Relaxed surfaces of MnRb3Rh2Hf4O14 (P-1)

Miller indices refer to the conventional cell with roughly a = 8.3 Å, b = 8.4 Å, c = 8.2 Å, alpha = 90.4°, beta = 60.4°, gamma = 120.8°. A slab's termination, or an adsorbate's site, needn't be the most stable one. Unless it was free, the lattice is the bulk crystal's, which may come from another functional.

A (001) slab (16 Hf, 4 Mn, 56 O, 12 Rb and 8 Rh atoms, net moment 16 μB), relaxed in r2SCAN with the first 34 atoms held:
96
Lattice="8.2395 0 0 -0.2795 14.3233 0 0 0 29.4451" pbc="T T F"
O 6.592 0.334 12.334
O 1.066 1.296 12.29
O 6.995 3.403 12.344
O 2.332 7.496 12.334
O 5.046 8.458 12.29
O 2.735 10.564 12.344
O 4.075 2.37 12.413
O 1.671 4.412 12.397
O 7.589 6.562 12.419
O -0.185 9.532 12.413
O 5.651 11.574 12.397
O 3.329 13.723 12.419
O 4.702 5.304 12.521
O 0.442 12.465 12.521
Rb 2.558 1.045 14.627
Rb 6.538 8.207 14.627
Rb 1.96 5.965 14.723
Rb 5.94 13.127 14.723
Rb 5.621 3.723 14.818
Rb 1.361 10.885 14.818
O 7.457 6.626 16.924
O 3.197 13.788 16.924
O 6.508 0.356 17.049
O 4.104 2.398 17.032
O 4.57 5.368 17.027
O 2.248 7.518 17.049
O -0.156 9.56 17.032
O 0.31 12.53 17.027
O 1.184 1.366 17.101
O 1.587 4.435 17.111
O 5.164 8.527 17.101
O 5.567 11.596 17.111
O 7.113 3.473 17.155
O 2.853 10.634 17.155
Rb 1.278 1.225 8.294
Rb 1.267 6.27 8.276
Rb 5.66 11.862 8.286
O 7.561 1.839 10.156
O 3.262 8.995 10.177
O 6.278 9.954 10.244
O 4.624 0.588 10.254
O 2.292 2.747 10.262
O 5.219 3.76 10.333
O -0.073 4.802 10.274
O 5.617 6.837 10.341
O 0.37 7.755 10.271
O 0.953 10.929 10.337
O 3.9 11.947 10.274
O 1.359 13.982 10.347
O 2.898 5.853 10.369
O 6.901 13.016 10.367
Hf 5.805 1.946 11.223
Rh 2.9 1.012 11.325
Hf 0.504 3.051 11.329
Hf 6.409 5.228 11.344
Mn 3.972 7.166 11.319
Rh 6.867 8.179 11.308
Hf 1.55 9.12 11.256
Hf 4.496 10.168 11.29
Rh 5.066 13.315 11.346
Hf 3.476 4.119 11.403
Rh 1.084 6.153 11.374
Hf 7.453 11.268 11.446
Hf 2.169 12.362 11.358
Mn 7.953 14.301 11.38
Hf 4.703 0.649 18.042
Hf 0.446 7.823 17.999
Hf 7.675 1.717 18.116
Rh 5.279 3.756 18.121
Mn -0.054 4.791 18.065
Rh 2.833 5.777 18.099
Hf 5.73 6.729 18.087
Rh 1.032 10.913 18.138
Mn 3.927 11.926 18.126
Rh 6.815 12.939 18.071
Hf 1.49 13.864 18.102
Hf 2.373 2.823 18.222
Hf 3.403 8.924 18.155
Hf 6.349 9.972 18.189
O 2.96 1.009 19.112
O 6.54 5.11 19.099
O 0.998 6.076 19.078
O 6.946 8.162 19.108
O 2.282 12.255 19.104
O 5.001 13.239 19.076
O 5.887 2.021 19.183
O 3.554 4.18 19.191
O 3.999 7.144 19.171
O 1.621 9.137 19.201
O 7.529 11.336 19.174
O -0.268 14.29 19.171
O 0.618 2.929 19.289
O 4.637 10.097 19.268
Rb 6.9 3.544 21.151
Rb 2.239 7.229 21.159
Rb 6.632 12.821 21.169

A (112) slab (12 Hf, 3 Mn, 42 O, 9 Rb and 6 Rh atoms, net moment 12 μB), relaxed in r2SCAN:
72
Lattice="8.32 0 0 4.0588 13.6776 0 0 0 26.1062" pbc="T T F"
O 7.112 8.547 7.993
O 4.376 11.13 7.998
Hf 6.04 10.154 8.378
O 7.945 0.346 8.519
O 7.139 11.764 8.599
Rh 5.313 12.878 8.623
Rb 10.119 11.978 8.902
O 2.199 1.041 9.046
O 7.267 3.441 9.068
Rb 4.543 3.357 9.16
Hf 8.665 2.044 9.264
O 1.451 3.867 9.617
Mn 8.134 5.004 9.675
O 6.618 6.152 9.771
Hf 7.566 7.889 9.865
O 9.217 6.682 9.953
Rb 3.711 7.249 10.163
O 5.983 9.465 10.244
O 8.702 9.831 10.396
O 5.479 12.437 10.55
Rh 7.144 11.21 10.603
Hf 2.515 0.508 11.04
O 8.191 12.902 11.119
O 0.675 1.748 11.194
O 3.373 2.312 11.563
Hf 1.679 3.649 11.701
O 8.35 4.775 11.785
O 2.812 5.307 12.034
Rh 9.417 6.504 12.034
O 7.771 7.802 12.007
O 10.542 8.28 12.375
Hf 8.854 9.532 12.393
Rb 4.472 10.57 12.503
O 7.283 10.914 12.626
O 10.005 11.144 13.047
O 2.378 0.28 13.059
Rb 6.192 5.712 13.053
Mn 8.221 12.551 13.053
O 5.1 0.51 13.48
Rb 7.911 0.853 13.603
Hf 3.529 1.892 13.713
O 1.841 3.143 13.732
O 4.612 3.622 14.099
Rh 2.967 4.92 14.073
O 9.571 6.117 14.072
O 4.033 6.648 14.321
Hf 2.384 7.775 14.406
O 9.01 9.112 14.543
O 3.388 9.676 14.913
O 8.25 12.199 14.987
Hf 9.868 10.916 15.066
Rh 5.239 0.214 15.503
O 10.962 12.664 15.556
O 3.681 1.593 15.71
O 6.4 1.959 15.862
Rb 8.672 4.175 15.943
Hf 4.817 3.534 16.241
O 3.166 4.741 16.153
O 5.765 5.272 16.335
Mn 4.249 6.42 16.431
O 2.612 7.557 16.489
Hf 3.718 9.38 16.843
Rb 7.84 8.066 16.946
O 5.117 7.983 17.038
O 10.184 10.382 17.061
Rb 6.323 13.124 17.204
Rh 11.129 12.224 17.484
O 9.303 13.337 17.507
O 4.438 11.078 17.587
Hf 6.343 1.27 17.728
O 8.007 0.294 18.108
O 5.271 2.877 18.114

A (1-21) slab (12 Hf, 3 Mn, 42 O, 9 Rb and 6 Rh atoms, net moment 12 μB), relaxed in r2SCAN with the first 24 atoms held:
72
Lattice="8.283 0 0 -4.0328 13.5773 0 0 0 26.129" pbc="T T F"
O 1.081 9.044 11.504
Rh -0.49 10.41 11.566
O -2.154 11.693 11.644
O 1.362 1.135 12.107
O 0.634 12.088 12.059
Hf -0.975 13.369 12.116
O 4.048 1.589 12.325
Hf 2.459 2.85 12.579
O 0.76 4.113 12.649
Rb 3.395 12.986 12.57
Rb 6.249 4.362 12.845
O 3.455 4.611 13.041
Hf 1.756 5.873 13.111
Rb 5.07 9.315 13.12
O 0.167 7.135 13.365
O 2.853 7.588 13.583
Hf 1.157 8.932 13.573
O -0.452 10.213 13.631
O 2.336 10.608 14.046
Rh 0.672 11.89 14.123
O -0.899 13.257 14.186
O 5.672 0.098 14.618
Mn 4.154 1.29 14.622
O 2.636 2.481 14.625
O 0.959 1.849 7.984
O 6.109 4.346 7.994
Rh -0.403 3.211 8.124
O -0.7 7.772 8.077
O 0.42 4.918 8.617
Rb 3.116 5.562 8.729
Hf -1.429 5.994 8.741
O 4.955 10.354 8.878
Hf -1.955 8.897 9.132
O 5.281 7.183 9.172
Rb 2.113 10.653 9.367
Rb 4.902 2.122 9.526
O -0.723 10.654 9.482
Hf -2.396 11.947 9.686
O -3.922 13.228 9.819
Hf 1.08 1.448 9.941
O 2.772 0.109 9.956
O -0.52 2.829 10.084
O 2.239 3.18 10.481
Rh 0.607 4.514 10.615
O -0.953 5.867 10.717
O 1.558 6.293 11.044
O -1.454 8.638 11.083
Mn 0.04 7.436 11.212
O 5.162 2.889 15
Rh 3.583 4.239 15.101
O 1.906 5.507 15.153
O 1.408 8.572 15.631
O 4.667 5.876 15.657
Hf 3.022 7.23 15.673
O 4.092 8.927 16.02
O 0.9 11.646 16.189
Hf 2.554 10.338 16.317
Hf 2.126 13.445 16.53
O 3.57 12.061 16.593
Rb -0.726 6.978 16.741
O 7.108 1.603 16.797
Rb -1.8 12.454 16.783
Hf 5.471 2.817 16.996
Rb 0.932 3.441 17.044
O 3.674 3.887 17.102
O 4.594 0.949 17.273
Rh 4.65 5.646 17.639
O 6.327 4.463 17.698
O 2.912 6.849 17.693
Mn 3.896 8.369 18.188
O 2.679 9.729 18.197
O 5.385 7.364 18.354

A (2-10) slab (12 Hf, 3 Mn, 42 O, 9 Rb and 6 Rh atoms, net moment 16 μB), relaxed in r2SCAN with the first 28 atoms held:
72
Lattice="8.2417 0 0 4.0489 13.8247 0 0 0 26.2143" pbc="T T F"
O 8.948 3.367 11.249
O 3.925 6.008 11.198
O 0.115 0.258 11.509
O 3.334 2.899 11.457
Rh 1.724 1.59 11.578
Hf 5.231 12.371 12.043
O 3.599 11.068 12.118
O 6.851 13.667 12.078
O 2.881 8.221 12.646
O 6.279 10.604 12.563
Hf 4.633 9.304 12.729
O 5.571 7.481 13.045
Rb 9.227 10.425 13.049
Mn 4.04 6.266 13.107
Rb 8.161 6.266 13.107
Rb 7.095 2.107 13.165
O 2.509 5.052 13.169
Hf 3.446 3.229 13.486
O 5.199 4.312 13.569
O 1.801 1.929 13.651
O 4.481 1.464 14.096
O 5.278 12.69 14.136
Hf 2.849 0.161 14.171
Rh 6.356 10.943 14.637
O 7.965 12.274 14.706
O 4.746 9.633 14.757
O 4.155 6.525 15.016
O 7.374 9.166 14.965
O 8.776 7.644 7.799
Rh 10.387 8.731 8.002
O 3.454 10.076 8.031
O 7.88 4.598 8.595
O 2.962 6.975 8.648
Hf 9.338 5.955 8.753
Rb 5.031 4.84 8.909
O 2.238 4.219 9.028
O 7.357 1.556 9.058
Hf 8.783 2.914 9.324
Rb 6.993 9.622 9.381
O 1.651 1.161 9.535
O 10.817 12.636 9.49
Mn 4.08 13.797 9.512
Rb 4.611 0.608 9.863
Hf 3.353 10.891 9.906
O 5.098 12.032 9.976
O 10.029 9.503 10.157
O 4.505 9.003 10.602
O 9.421 6.431 10.668
Hf 2.892 7.779 10.656
Rh 2.33 4.663 11.118
Rh 5.75 7.869 15.096
O 6.9 6.101 15.547
O 3.575 3.53 15.613
Hf 5.188 4.754 15.558
O 6.292 3.029 16.058
O 2.982 0.5 16.239
Hf 4.727 1.641 16.309
Rb 11.711 11.924 16.352
O 6.429 11.371 16.679
Mn 8.049 12.56 16.702
O 9.554 13.722 16.724
Rb 1.087 2.911 16.833
Hf 7.539 9.619 16.89
O 5.842 8.313 17.186
O 8.964 10.976 17.156
Rb 3.049 7.693 17.306
Hf 6.984 6.577 17.461
O 5.118 5.557 17.566
O 8.442 7.934 17.619
O 4.626 2.457 18.183
Rh 5.934 3.801 18.212
O 7.546 4.889 18.416

A (2-30) slab (16 Hf, 4 Mn, 56 O, 12 Rb and 8 Rh atoms, net moment 16 μB), relaxed in r2SCAN:
96
Lattice="8.2417 0 0 -3.8694 17.9773 0 0 0 26.1943" pbc="T T F"
Rb 3.289 13.771 7.641
O 1.453 8.566 7.856
O 2.969 5.79 8.087
O -2.247 13.563 8.052
O 4.46 16.191 8.13
O 6.585 0.583 8.191
O 4.647 3.013 8.177
O -0.961 10.652 8.498
Rb 3.786 0.357 8.691
O 1.162 12.148 8.801
Hf 0.891 10.147 8.917
Hf 4.435 4.77 8.981
Hf 2.719 7.556 9.012
Hf -0.862 12.587 9.039
Mn 4.191 17.777 9.032
Rh 6.336 2.279 9.09
Rh -2.361 15.272 9.145
Rb 0.887 4.092 9.79
O -0.15 1.55 9.966
O 6.249 4.37 9.953
O 4.462 6.876 10.001
O 2.706 9.463 10.006
O -2.389 17.2 10.005
O -0.668 14.402 10.157
O 3.601 4.352 10.733
O 1.79 6.907 10.671
O 5.356 1.791 10.797
O 0.221 9.648 10.807
O 5.029 14.47 10.779
O -1.427 11.948 10.912
O 3.226 17.091 10.886
Rb -1.174 7.289 11.115
Rb 4.079 11.497 11.448
Hf 7.107 0.986 11.697
Hf 5.423 3.665 11.74
Rh 1.824 8.768 11.732
Hf -3.23 16.385 11.659
Hf 3.545 6.309 11.786
Rh -1.606 13.765 11.832
Mn 0.062 11.223 11.87
Rb 1.259 15.428 12.132
O 7.088 2.915 12.619
O 5.288 5.56 12.567
O 1.697 10.578 12.709
O 0.469 0.238 12.763
O 3.495 8.066 12.778
O 0.058 12.904 12.773
O -1.64 15.65 12.793
O 6.021 0.339 13.401
O 4.323 3.085 13.421
O 0.886 7.923 13.416
O 3.913 15.751 13.432
O 2.684 5.411 13.485
O -0.907 10.429 13.627
O -2.707 13.074 13.576
Rb 3.122 0.56 14.063
Mn 4.319 4.766 14.324
Rh 5.987 2.224 14.362
Hf 0.836 9.68 14.409
Rh 2.558 7.221 14.462
Hf -1.042 12.324 14.455
Hf -2.726 15.003 14.497
Hf 3.742 17.581 14.535
Rb 0.302 4.492 14.747
Rb 5.555 8.7 15.079
O 5.808 4.04 15.282
O -2.715 16.875 15.308
O 7.594 1.519 15.415
O 4.161 6.341 15.387
O -0.975 14.197 15.397
O 2.591 9.082 15.524
O 0.78 11.636 15.462
O 5.049 1.587 16.037
O 1.675 6.526 16.188
O -0.081 9.113 16.193
O -1.868 11.618 16.242
O 4.531 14.439 16.228
O 2.901 16.767 16.189
Rb 3.494 11.897 16.404
Rh 6.742 0.717 17.05
Rh -1.955 13.71 17.104
Hf 5.243 3.402 17.155
Hf 1.662 8.433 17.183
Hf -0.054 11.219 17.213
Mn 4.563 16.189 17.163
Hf 3.49 5.842 17.278
O 3.219 3.841 17.393
Rb 0.595 15.631 17.503
O 5.342 5.336 17.696
O -0.266 12.975 18.017
O -2.204 15.406 18.003
O 6.628 2.426 18.142
O 1.412 10.198 18.107
O 4.294 17.775 18.064
O 2.928 7.423 18.339
Rb 1.092 2.218 18.553
